Relaxed structures: P4/nmm HfSiS(001) on R-3c Al2O3(01-12)

2 cells of HfSiS(001) on 1 of Al2O3(01-12), with [1-10] along [2-1-10]; the film is strained by +2.9% and −4.5% in the plane and +1.1% along its normal. The learned potential PET-MAD placed the film on the substrate, for up to three pairs of terminations. DFT then relaxed up to 6 Å on each side of the interface, with the rest of the substrate held and the rest of the film rigid, and the same atoms of each slab alone.

The interface (20 Al, 8 Hf, 30 O, 8 S and 8 Si atoms), relaxed in r2SCAN+rVV10:
74
Lattice="4.7491 0 0 0 5.1145 0 0 0 46.08" pbc="T T F"
O 3.141 1.017 6.963
O 3.983 3.575 6.965
Al 4.614 0.123 7.372
Al 2.51 2.68 7.372
O 0.93 1.597 7.878
O 1.445 4.154 7.878
Al 2.357 0.474 8.653
Al 0.019 3.032 8.654
O 3.11 2.291 9.102
O 4.014 4.849 9.103
O 1.638 0.562 10.379
O 0.736 3.118 10.379
Al 2.376 2.348 10.765
Al 4.748 4.905 10.766
O 3.829 1.233 11.473
O 3.295 3.791 11.473
Al 2.375 0.119 12.181
Al 0 2.676 12.181
O 1.647 1.909 12.536
O 0.727 4.466 12.536
O 3.102 0.206 13.881
O 4.022 2.763 13.881
Al 2.375 1.996 14.236
Al 0 4.553 14.236
O 0.92 0.881 14.944
O 1.454 3.438 14.944
Al 0 2.323 15.652
Al 2.375 4.881 15.652
O 3.102 1.556 16.008
O 4.022 4.114 16.008
O 0.727 2.411 17.353
O 1.647 4.968 17.353
Al 2.375 1.643 17.708
Al 0 4.201 17.708
O 3.829 0.528 18.412
O 3.296 3.084 18.411
Al 4.747 1.97 19.123
Al 2.378 4.527 19.123
O 1.641 1.199 19.494
O 0.735 3.757 19.494
O 4.012 2.042 20.808
O 3.112 4.6 20.808
Al 2.346 1.289 21.21
Al 0.029 3.846 21.21
O 0.911 0.174 21.944
O 1.464 2.733 21.944
Al 4.646 1.636 22.548
Al 2.479 4.193 22.549
O 3.052 0.817 22.937
O 4.073 3.374 22.937
S 0.111 1.173 24.913
S 2.263 3.73 24.913
Hf 2.433 1.163 25.767
Hf 4.689 3.72 25.767
Si 3.561 2.449 27.923
Si 1.187 2.452 27.914
Si 1.187 5.009 27.914
Si 3.562 5.006 27.923
Hf 0 1.172 30.07
Hf 2.374 3.729 30.07
S 2.375 1.172 30.988
S 0 3.729 30.988
S 0.001 1.171 32.939
S 2.376 3.728 32.939
Hf 2.376 1.17 33.858
Hf 0.001 3.727 33.858
Si 1.187 2.449 35.989
Si 3.562 2.451 35.989
Si 1.187 5.008 35.989
Si 3.562 5.006 35.989
Hf 4.749 1.171 38.11
Hf 2.374 3.728 38.11
S 2.373 1.172 39.114
S 4.748 3.729 39.114

The strained slab of P4/nmm HfSiS(001) alone (8 Hf, 8 S and 8 Si atoms), relaxed in r2SCAN+rVV10:
24
Lattice="4.7491 0 0 0 5.1145 0 0 0 28" pbc="T T F"
S 0.001 1.179 6.788
S 2.376 3.736 6.788
Hf 2.376 1.179 7.817
Hf 0.001 3.736 7.817
Si 1.188 2.458 9.946
Si 3.563 2.458 9.946
Si 1.188 5.015 9.946
Si 3.563 5.015 9.946
Hf 0.001 1.179 12.106
Hf 2.376 3.736 12.106
S 2.376 1.179 13.024
S 0.001 3.737 13.024
S 0.003 1.179 14.975
S 2.377 3.736 14.975
Hf 2.377 1.177 15.894
Hf 0.002 3.734 15.894
Si 1.189 2.456 18.025
Si 3.563 2.458 18.024
Si 1.189 5.015 18.024
Si 3.563 5.013 18.025
Hf 0.001 1.178 20.146
Hf 2.375 3.736 20.146
S 2.375 1.179 21.15
S 0 3.737 21.15
